Relaxed structures: Fm-3m Ar(110) on R-3 CaSnF6(01-12)

5 cells of Ar(110) on 3 of CaSnF6(01-12), with [001] along [2-1-10]; the film is strained by +0.0% and −3.5% in the plane and +1.9% along its normal. The learned potential PET-MAD placed the film on the substrate, for up to three pairs of terminations. DFT then relaxed up to 6 Å on each side of the interface, with the rest of the substrate held and the rest of the film rigid, and the same atoms of each slab alone.

The interface (Ar50Ca15F90Sn15), relaxed in r2SCAN+rVV10:
170
Lattice="5.1763 0 0 0 17.6657 0 0 0 53.76" pbc="T T F"
F 3.514 5.85 7.246
F 3.514 11.739 7.246
F 3.514 17.627 7.246
F 1.031 0.696 8.427
F 1.763 3.859 8.363
F 1.031 6.584 8.427
F 1.763 9.747 8.363
F 1.031 12.473 8.427
F 1.763 15.636 8.363
Sn 2.648 5.557 8.934
Sn 2.648 11.445 8.934
Sn 2.648 17.334 8.934
Ca 0.065 2.577 9.05
Ca 0.065 8.466 9.05
Ca 0.065 14.354 9.05
F 3.439 1.381 9.59
F 4.184 4.454 9.556
F 3.439 7.269 9.59
F 4.184 10.342 9.556
F 3.439 13.158 9.59
F 4.184 16.231 9.556
F 1.885 5.275 10.745
F 1.885 11.163 10.745
F 1.885 17.052 10.745
F 0.814 2.3 11.101
F 0.814 8.189 11.101
F 0.814 14.077 11.101
F 4.377 0.304 12.284
F 3.591 3.021 12.292
F 4.377 6.192 12.284
F 3.591 8.909 12.292
F 4.377 12.081 12.284
F 3.591 14.798 12.292
Sn 0 2.008 12.877
Ca 2.588 4.952 12.877
Sn 0 7.896 12.877
Ca 2.588 10.84 12.877
Sn 0 13.785 12.877
Ca 2.588 16.729 12.877
F 1.595 0.998 13.467
F 0.801 3.715 13.472
F 1.595 6.887 13.467
F 0.801 9.603 13.472
F 1.595 12.776 13.467
F 0.801 15.492 13.472
F 4.382 1.703 14.662
F 4.382 7.591 14.662
F 4.382 13.48 14.662
F 3.382 4.588 14.954
F 3.382 10.476 14.954
F 3.382 16.365 14.954
F 1.787 2.576 16.144
F 1.787 8.464 16.144
F 1.787 14.353 16.144
F 0.993 5.292 16.15
F 0.993 11.18 16.15
F 0.993 17.069 16.15
Ca 0 1.338 16.74
Sn 2.588 4.283 16.74
Ca 0 7.227 16.74
Sn 2.588 10.171 16.74
Ca 0 13.116 16.74
Sn 2.588 16.06 16.74
F 3.389 0.101 17.335
F 4.183 3.273 17.329
F 3.389 5.99 17.335
F 4.183 9.162 17.329
F 3.389 11.878 17.335
F 4.183 15.051 17.329
F 1.794 3.978 18.525
F 1.794 9.866 18.525
F 1.794 15.755 18.525
F 0.794 0.974 18.817
F 0.794 6.863 18.817
F 0.794 12.751 18.817
F 3.581 1.678 20.013
F 4.375 4.851 20.007
F 3.581 7.567 20.013
F 4.375 10.739 20.007
F 3.581 13.455 20.013
F 4.375 16.628 20.007
Sn 0 0.669 20.602
Ca 2.588 3.614 20.602
Sn 0 6.558 20.602
Ca 2.588 9.502 20.602
Sn 0 12.446 20.602
Ca 2.588 15.391 20.602
F 1.616 11.451 21.116
F 0.747 14.209 21.106
F 0.789 2.372 21.19
F 1.585 5.545 21.185
F 0.806 8.245 21.205
F 1.57 17.32 21.207
F 4.333 0.391 22.365
F 4.371 6.241 22.377
F 4.469 12.18 22.418
F 3.335 9.038 22.696
F 3.15 3.131 22.759
F 3.263 15.367 22.79
F 1.785 13.161 23.371
F 1.114 10.071 23.803
F 0.895 4.094 23.897
F 1.509 1.242 24.093
F 1.707 7.254 24.114
F 0.868 15.806 24.152
Ca 4.843 17.648 24.449
Ca 5.064 5.989 24.451
Sn 2.61 8.989 24.535
Ca 0.214 11.973 24.501
Sn 2.456 14.664 24.46
Sn 2.387 2.976 24.58
F 3.591 10.684 24.92
F 4.089 13.703 24.936
F 3.362 4.66 25.034
F 3.948 1.88 25.118
F 4.159 7.899 25.109
F 3.245 16.263 25.343
F 1.493 13.678 25.855
F 1.562 2.914 26.305
F 1.779 9.051 26.261
Ar 3.741 0.379 28.225
Ar 3.735 10.958 28.31
Ar 3.757 14.499 28.311
Ar 3.869 3.883 28.427
Ar 3.76 7.41 28.439
Ar 1.183 2.159 30.384
Ar 1.174 5.696 30.446
Ar 1.143 9.236 30.388
Ar 1.137 12.768 30.373
Ar 1.142 16.302 30.37
Ar 3.738 0.473 32.283
Ar 3.743 4.008 32.307
Ar 3.733 7.552 32.305
Ar 3.724 11.081 32.28
Ar 3.725 14.611 32.279
Ar 1.142 2.266 34.131
Ar 1.142 5.799 34.131
Ar 1.142 9.332 34.131
Ar 1.142 12.865 34.131
Ar 1.142 16.398 34.131
Ar 3.73 0.499 35.996
Ar 3.73 4.032 35.996
Ar 3.73 7.566 35.996
Ar 3.73 11.099 35.996
Ar 3.73 14.632 35.996
Ar 1.142 2.266 37.86
Ar 1.142 5.799 37.86
Ar 1.142 9.332 37.86
Ar 1.142 12.865 37.86
Ar 1.142 16.398 37.86
Ar 3.73 0.499 39.724
Ar 3.73 4.032 39.724
Ar 3.73 7.566 39.724
Ar 3.73 11.099 39.724
Ar 3.73 14.632 39.724
Ar 1.132 2.253 41.738
Ar 1.132 5.786 41.738
Ar 1.132 9.319 41.738
Ar 1.132 12.852 41.738
Ar 1.132 16.386 41.738
Ar 3.691 0.479 43.688
Ar 3.691 4.012 43.688
Ar 3.691 7.545 43.688
Ar 3.691 11.078 43.688
Ar 3.691 14.611 43.688
Ar 1.097 2.256 45.659
Ar 1.097 5.789 45.659
Ar 1.097 9.322 45.659
Ar 1.097 12.855 45.659
Ar 1.097 16.389 45.659

The strained slab of Fm-3m Ar(110) alone (Ar50), relaxed in r2SCAN+rVV10:
50
Lattice="5.1763 0 0 0 17.6657 0 0 0 32" pbc="T T F"
Ar 3.665 0.345 7.049
Ar 3.661 7.42 7.046
Ar 3.679 10.95 7.047
Ar 3.679 14.472 7.047
Ar 3.691 3.88 7.051
Ar 1.104 2.11 9.003
Ar 1.099 5.648 9.006
Ar 1.099 9.175 9.005
Ar 1.107 12.7 9
Ar 1.099 16.244 9.004
Ar 3.693 0.343 10.948
Ar 3.705 3.88 10.953
Ar 3.701 7.417 10.955
Ar 3.704 10.948 10.956
Ar 3.709 14.488 10.954
Ar 1.12 0.098 13.427
Ar 1.12 3.631 13.427
Ar 1.12 7.165 13.427
Ar 1.12 10.698 13.427
Ar 1.12 14.231 13.427
Ar 3.708 1.865 15.291
Ar 3.708 5.398 15.291
Ar 3.708 8.931 15.291
Ar 3.708 12.464 15.291
Ar 3.708 15.997 15.291
Ar 1.12 0.098 17.155
Ar 1.12 3.631 17.155
Ar 1.12 7.165 17.155
Ar 1.12 10.698 17.155
Ar 1.12 14.231 17.155
Ar 3.708 1.865 19.02
Ar 3.708 5.398 19.02
Ar 3.708 8.931 19.02
Ar 3.708 12.464 19.02
Ar 3.708 15.997 19.02
Ar 1.11 0.086 21.034
Ar 1.11 3.619 21.034
Ar 1.11 7.152 21.034
Ar 1.11 10.685 21.034
Ar 1.11 14.218 21.034
Ar 3.669 1.844 22.983
Ar 3.669 5.377 22.983
Ar 3.669 8.911 22.983
Ar 3.669 12.444 22.983
Ar 3.669 15.977 22.983
Ar 1.074 0.088 24.954
Ar 1.074 3.622 24.954
Ar 1.074 7.155 24.954
Ar 1.074 10.688 24.954
Ar 1.074 14.221 24.954
